Computed properties of Ca3FeRuSe8 (R3m)

Ca3FeRuSe8 was modelled from Ba3Fe2O8 (R-3m; itself a constructed crystal) by replacing 50% of the Fe by Ru in an ordered pattern, then replacing Ba by Ca, then replacing O by Se.

Method
VASP relaxed the cell in r2SCAN, with PBE PAW potentials (Ca_sv, Fe, Se, Ru_pv), a 520 eV cutoff, Gaussian smearing of 0.1 eV. A copy was also relaxed with PBEsol (Quantum ESPRESSO).

Computing times, on virtual CPUs of a shared Intel Xeon server
Method | k-points | One run
r2SCAN (VASP) | 6×6×6 | not given
r2SCAN (GPAW) | 6×6×6 | 82 min on 8 CPUs
PBEsol (Quantum ESPRESSO) | 6×6×6 | not given
v2-sregTM (VASP) | 6×6×6 | not given
HSE06 (VASP) | 3×3×3 | not given
One run is the wall time to compute the 13-atom cell from scratch, at fixed geometry with those k-points, plus any analysis of its bands, orbitals and charges, which differs between methods.

A machine-learned potential finds that this structure, once disturbed, distorts and gains at least 164 meV per atom. r2SCAN tends to overstate a metal's moments. The density of states is a broadened average over interpolated bands, and can be 20% or more from the value at the Fermi level itself. The spins were started parallel, and another order may lie lower.

Properties
Property | r2SCAN | PBEsol
Formation energy (eV/atom) | −0.842 | −0.684
Spin moment per atom (μB) | 0.29 | 0.27
Volume per atom (Å³) | 25.62 | 24.01
Density of states within 0.4 eV of E_F (states/eV per atom) | 0.43 | 0.56

It has no band gap in r2SCAN, and the states at the Fermi level are mainly Se p and Ru d. PBEsol+DMFT in the program w2dynamics has no result, as it moved more charge than its fixed density allows.

Structure
{"space_group": "R3m (No. 160, hexagonal axes)", "abc_angstrom": [6.667, 6.667, 25.953], "angles": [90, 90, 120], "sites": [["Se", "3a", 0, 0, 0.6837], ["Se", "3a", 0, 0, 0.3128], ["Se", "9b", 0.1553, 0.3105, 0.106], ["Se", "9b", 0.5151, 0.0302, 0.2283], ["Ru", "3a", 0, 0, 0.596], ["Fe", "3a", 0, 0, 0.3999], ["Ca", "3a", 0, 0, 0.0084], ["Ca", "3a", 0, 0, 0.792], ["Ca", "3a", 0, 0, 0.2045]]}